Relaxed structures: Fm-3m Au(100) on Imma MgB7(010)

12 cells of Au(100) on 2 of MgB7(010), with [010] along [001]; the film is strained by −1.6% and −3.5% in the plane and +3.9% along its normal. The learned potential PET-MAD placed the film on the substrate, for up to three pairs of terminations. DFT then relaxed up to 6 Å on each side of the interface, with the rest of the substrate held and the rest of the film rigid, and the same atoms of each slab alone.

The interface (Au72B224Mg32), relaxed in r2SCAN+rVV10:
328
Lattice="0 8.0925 0 -11.909 0 0 0 0 48" pbc="T T F"
Mg -7.411 1.989 7.382
Mg -1.456 1.989 7.382
Mg -5.974 5.217 7.853
Mg -0.02 5.217 7.853
B -5.965 7.854 8.296
B -0.011 7.854 8.296
B -8.909 4.261 8.366
B -2.955 4.261 8.366
B -11.88 3.065 8.608
B -5.925 3.065 8.608
B -8.952 0.984 8.753
B -2.997 0.984 8.753
B -10.451 0.353 9.146
B -4.497 0.353 9.146
B -11.883 1.389 9.054
B -5.928 1.389 9.054
B -8.94 2.672 9.057
B -2.985 2.672 9.057
B -7.411 0.346 9.151
B -1.456 0.346 9.151
B -10.388 3.699 9.152
B -7.455 3.698 9.182
B -4.434 3.699 9.152
B -1.501 3.698 9.182
B -9.858 5.392 9.344
B -3.904 5.392 9.344
B -7.998 5.39 9.355
B -2.043 5.39 9.355
B -10.96 6.776 9.368
B -6.895 6.773 9.375
B -5.006 6.776 9.368
B -0.94 6.773 9.375
B -10.977 1.325 10.639
B -5.022 1.325 10.639
B -6.882 1.327 10.651
B -0.928 1.327 10.651
B -9.859 2.719 10.651
B -7.999 2.719 10.67
B -3.904 2.719 10.651
B -2.045 2.719 10.67
B -10.394 4.409 10.814
B -7.463 4.406 10.829
B -4.439 4.409 10.814
B -1.508 4.406 10.829
B -10.438 7.732 10.815
B -7.427 7.734 10.821
B -4.483 7.732 10.815
B -1.473 7.734 10.821
B -8.93 5.47 10.866
B -2.976 5.47 10.866
B -5.954 6.676 10.88
B 0.001 6.676 10.88
B -11.907 4.97 11.5
B -5.953 4.97 11.5
B -8.931 7.168 11.504
B -2.977 7.168 11.504
B -11.908 0.204 11.716
B -5.953 0.204 11.716
B -8.932 3.841 11.717
B -2.978 3.841 11.717
Mg -8.932 1.097 12.583
Mg -2.977 1.097 12.583
Mg -5.955 2.95 12.583
Mg 0 2.95 12.583
Mg -10.42 6.069 12.583
Mg -7.443 6.069 12.583
Mg -4.466 6.069 12.583
Mg -1.489 6.069 12.583
B -5.955 0.198 13.454
B 0 0.198 13.454
B -8.932 3.848 13.454
B -2.977 3.848 13.454
B -5.955 4.98 13.71
B 0 4.98 13.71
B -8.932 7.159 13.71
B -2.977 7.159 13.71
B -8.932 5.473 14.326
B -2.977 5.473 14.326
B -5.955 6.666 14.326
B 0 6.666 14.326
B -10.403 4.408 14.372
B -7.461 4.408 14.372
B -4.448 4.408 14.372
B -1.506 4.408 14.372
B -10.438 7.731 14.372
B -7.426 7.731 14.372
B -4.483 7.731 14.372
B -1.471 7.731 14.372
B -10.982 1.322 14.52
B -6.881 1.322 14.52
B -5.027 1.322 14.52
B -0.927 1.322 14.52
B -9.859 2.724 14.52
B -8.005 2.724 14.52
B -3.904 2.724 14.52
B -2.05 2.724 14.52
B -9.859 5.368 15.853
B -8.005 5.368 15.853
B -3.904 5.368 15.853
B -2.05 5.368 15.853
B -10.982 6.771 15.853
B -6.881 6.771 15.853
B -5.027 6.771 15.853
B -0.927 6.771 15.853
B -10.438 0.361 16.001
B -7.426 0.361 16.001
B -4.483 0.361 16.001
B -1.471 0.361 16.001
B -5.955 1.427 16.048
B 0 1.427 16.048
B -8.932 2.619 16.048
B -2.977 2.619 16.048
B -10.403 3.685 16.001
B -7.461 3.685 16.001
B -4.448 3.685 16.001
B -1.506 3.685 16.001
B -8.932 0.934 16.663
B -2.977 0.934 16.663
B -5.955 3.113 16.663
B 0 3.113 16.663
B -8.932 4.244 16.92
B -2.977 4.244 16.92
B -5.955 7.894 16.92
B 0 7.894 16.92
Mg -10.42 2.023 17.791
Mg -7.443 2.023 17.791
Mg -4.466 2.023 17.791
Mg -1.489 2.023 17.791
Mg -5.955 5.143 17.791
Mg 0 5.143 17.791
Mg -8.932 6.996 17.791
Mg -2.977 6.996 17.791
B -8.932 4.244 18.662
B -2.977 4.244 18.662
B -5.955 7.894 18.662
B 0 7.894 18.662
B -8.932 0.934 18.918
B -2.977 0.934 18.918
B -5.955 3.113 18.918
B 0 3.113 18.918
B -5.955 1.427 19.534
B 0 1.427 19.534
B -8.932 2.619 19.534
B -2.977 2.619 19.534
B -10.438 0.361 19.58
B -7.426 0.361 19.58
B -4.484 0.361 19.58
B -1.471 0.361 19.58
B -10.403 3.685 19.58
B -7.461 3.685 19.58
B -4.448 3.685 19.58
B -1.506 3.685 19.58
B -9.859 5.368 19.728
B -8.005 5.368 19.728
B -3.904 5.368 19.728
B -2.05 5.368 19.728
B -10.982 6.771 19.728
B -6.881 6.771 19.728
B -5.027 6.771 19.728
B -0.927 6.771 19.728
B -10.982 1.322 21.061
B -6.881 1.322 21.061
B -5.027 1.322 21.061
B -0.927 1.322 21.061
B -9.859 2.724 21.061
B -8.005 2.724 21.061
B -3.904 2.724 21.061
B -2.05 2.724 21.061
B -10.403 4.408 21.209
B -7.461 4.408 21.209
B -4.448 4.408 21.209
B -1.506 4.408 21.209
B -10.438 7.731 21.209
B -7.426 7.731 21.209
B -4.483 7.731 21.209
B -1.471 7.731 21.209
B -8.932 5.473 21.256
B -2.977 5.473 21.256
B -5.955 6.666 21.256
B 0 6.666 21.256
B -5.955 4.98 21.871
B 0 4.98 21.871
B -8.932 7.159 21.871
B -2.977 7.159 21.871
B -5.955 0.198 22.128
B 0 0.198 22.128
B -8.932 3.848 22.128
B -2.977 3.848 22.128
Mg -8.932 1.097 22.999
Mg -2.977 1.097 22.999
Mg -5.955 2.95 22.999
Mg 0 2.95 22.999
Mg -10.42 6.069 22.999
Mg -7.443 6.069 22.999
Mg -4.466 6.069 22.999
Mg -1.489 6.069 22.999
B -2.986 3.815 23.85
B -11.899 0.206 23.889
B -5.952 0.21 23.897
B -8.932 3.804 23.875
B -5.958 4.968 24.116
B 0 4.966 24.094
B -8.93 7.155 24.12
B -2.977 7.154 24.137
B -1.514 4.39 24.743
B -8.937 5.438 24.703
B -2.981 5.44 24.71
B -11.904 6.656 24.741
B -5.955 6.663 24.74
B -10.407 4.387 24.768
B -7.462 4.388 24.787
B -4.454 4.384 24.769
B -10.433 7.721 24.796
B -7.425 7.729 24.798
B -4.484 7.722 24.819
B -1.456 7.71 24.801
B -3.919 2.694 24.932
B -2.046 2.695 24.91
B -10.971 1.308 24.987
B -6.88 1.312 24.997
B -5.036 1.304 25.004
B -0.917 1.302 24.978
B -9.859 2.702 24.982
B -8.001 2.699 24.987
B -3.906 5.328 26.227
B -2.028 5.333 26.207
B -9.875 5.354 26.199
B -8.011 5.357 26.199
B -10.965 6.734 26.248
B -6.916 6.736 26.23
B -5.029 6.723 26.258
B -0.924 6.723 26.261
B -1.443 0.325 26.447
B -2.957 2.599 26.432
B -10.393 3.689 26.423
B -7.484 3.679 26.449
B -4.427 3.652 26.405
B -1.51 3.652 26.352
B -10.434 0.343 26.451
B -4.513 0.332 26.504
B -7.433 0.355 26.457
B -8.927 2.631 26.549
B 0 1.34 26.57
B -5.976 1.364 26.597
B -0.024 3.04 26.795
B -2.92 0.988 27.015
B -5.962 3.06 26.968
B -8.924 0.987 27.108
B -2.936 4.176 27.234
B -8.959 4.273 27.295
B -11.873 7.821 27.326
B -6.007 7.795 27.307
Mg -8.987 6.854 27.834
Mg -3.016 6.914 27.777
Mg -4.38 2.189 28.398
Mg -10.548 2.24 28.476
Au -6.589 4.117 28.853
Au -1.836 1.128 29.201
Au -2.422 3.798 29.302
Au -6.52 7.196 29.331
Au -9.173 4.604 29.431
Au -11.373 7.693 29.475
Au -8.735 0.768 29.554
Au -4.46 5.431 29.68
Au -11.77 4.2 29.987
Au -1.835 6.396 30.148
Au -6.216 1.86 30.242
Au -4.087 0.09 30.273
Au -8.034 6.179 31.501
Au -11.825 2.046 31.759
Au -6.097 4.244 31.838
Au -9.925 0.045 31.963
Au -4.016 2.291 32.027
Au -1.894 4.086 32.042
Au -1.955 0.256 32.145
Au -8.129 2.134 32.1
Au -9.917 4.178 32.055
Au -11.835 6.206 32.099
Au -6.107 8.07 32.217
Au -3.924 6.147 32.278
Au -7.949 4.171 34.12
Au -11.895 0.142 34.152
Au -8.005 0.102 34.207
Au -4.006 0.147 34.222
Au -9.993 2.152 34.173
Au -6.002 2.153 34.152
Au -1.983 2.165 34.176
Au -4.003 4.131 34.176
Au -0.001 4.16 34.194
Au -6.016 6.132 34.189
Au -9.906 6.175 34.169
Au -1.957 6.19 34.227
Au -9.947 0.116 36.302
Au -5.977 0.116 36.302
Au -2.008 0.116 36.302
Au -7.962 2.139 36.302
Au -3.992 2.139 36.302
Au -0.023 2.139 36.302
Au -9.947 4.162 36.302
Au -5.977 4.162 36.302
Au -2.008 4.162 36.302
Au -7.962 6.185 36.302
Au -3.992 6.185 36.302
Au -0.023 6.185 36.302
Au -7.966 0.109 38.452
Au -3.997 0.109 38.452
Au -0.027 0.109 38.452
Au -9.951 2.132 38.452
Au -5.981 2.132 38.452
Au -2.012 2.132 38.452
Au -7.966 4.155 38.452
Au -3.997 4.155 38.452
Au -0.027 4.155 38.452
Au -9.951 6.178 38.452
Au -5.981 6.178 38.452
Au -2.012 6.178 38.452
Au -9.95 0.109 40.595
Au -5.981 0.109 40.595
Au -2.011 0.109 40.595
Au -7.965 2.132 40.595
Au -3.996 2.132 40.595
Au -0.026 2.132 40.595
Au -9.95 4.155 40.595
Au -5.981 4.155 40.595
Au -2.011 4.155 40.595
Au -7.965 6.178 40.595
Au -3.996 6.178 40.595
Au -0.026 6.178 40.595

The strained slab of Fm-3m Au(100) alone (Au72), relaxed in r2SCAN+rVV10:
72
Lattice="0 8.0925 0 -11.909 0 0 0 0 24" pbc="T T F"
Au -7.96 0.106 6.691
Au -3.99 0.106 6.691
Au -0.021 0.106 6.691
Au -9.945 2.129 6.691
Au -5.975 2.129 6.691
Au -2.005 2.129 6.691
Au -7.96 4.152 6.691
Au -3.99 4.152 6.691
Au -0.021 4.152 6.691
Au -9.945 6.175 6.691
Au -5.975 6.175 6.691
Au -2.005 6.175 6.691
Au -9.945 0.106 8.808
Au -5.976 0.106 8.808
Au -2.006 0.106 8.808
Au -7.96 2.129 8.808
Au -3.991 2.129 8.808
Au -0.021 2.129 8.808
Au -9.945 4.152 8.808
Au -5.976 4.152 8.808
Au -2.006 4.152 8.808
Au -7.96 6.176 8.808
Au -3.991 6.176 8.808
Au -0.021 6.176 8.808
Au -7.96 0.107 10.937
Au -3.99 0.107 10.937
Au -0.021 0.107 10.937
Au -9.945 2.13 10.937
Au -5.975 2.13 10.937
Au -2.006 2.13 10.937
Au -7.96 4.153 10.937
Au -3.99 4.153 10.937
Au -0.021 4.153 10.937
Au -9.945 6.176 10.937
Au -5.975 6.176 10.937
Au -2.006 6.176 10.937
Au -9.945 0.108 13.066
Au -5.975 0.108 13.066
Au -2.005 0.108 13.066
Au -7.96 2.131 13.066
Au -3.99 2.131 13.066
Au -0.02 2.131 13.066
Au -9.945 4.154 13.066
Au -5.975 4.154 13.066
Au -2.005 4.154 13.066
Au -7.96 6.178 13.066
Au -3.99 6.178 13.066
Au -0.02 6.178 13.066
Au -7.964 0.101 15.217
Au -3.994 0.101 15.217
Au -0.025 0.101 15.217
Au -9.949 2.124 15.217
Au -5.979 2.124 15.217
Au -2.009 2.124 15.217
Au -7.964 4.147 15.217
Au -3.994 4.147 15.217
Au -0.025 4.147 15.217
Au -9.949 6.17 15.217
Au -5.979 6.17 15.217
Au -2.009 6.17 15.217
Au -9.948 0.101 17.359
Au -5.978 0.101 17.359
Au -2.009 0.101 17.359
Au -7.963 2.124 17.359
Au -3.993 2.124 17.359
Au -0.024 2.124 17.359
Au -9.948 4.148 17.359
Au -5.978 4.148 17.359
Au -2.009 4.148 17.359
Au -7.963 6.171 17.359
Au -3.993 6.171 17.359
Au -0.024 6.171 17.359
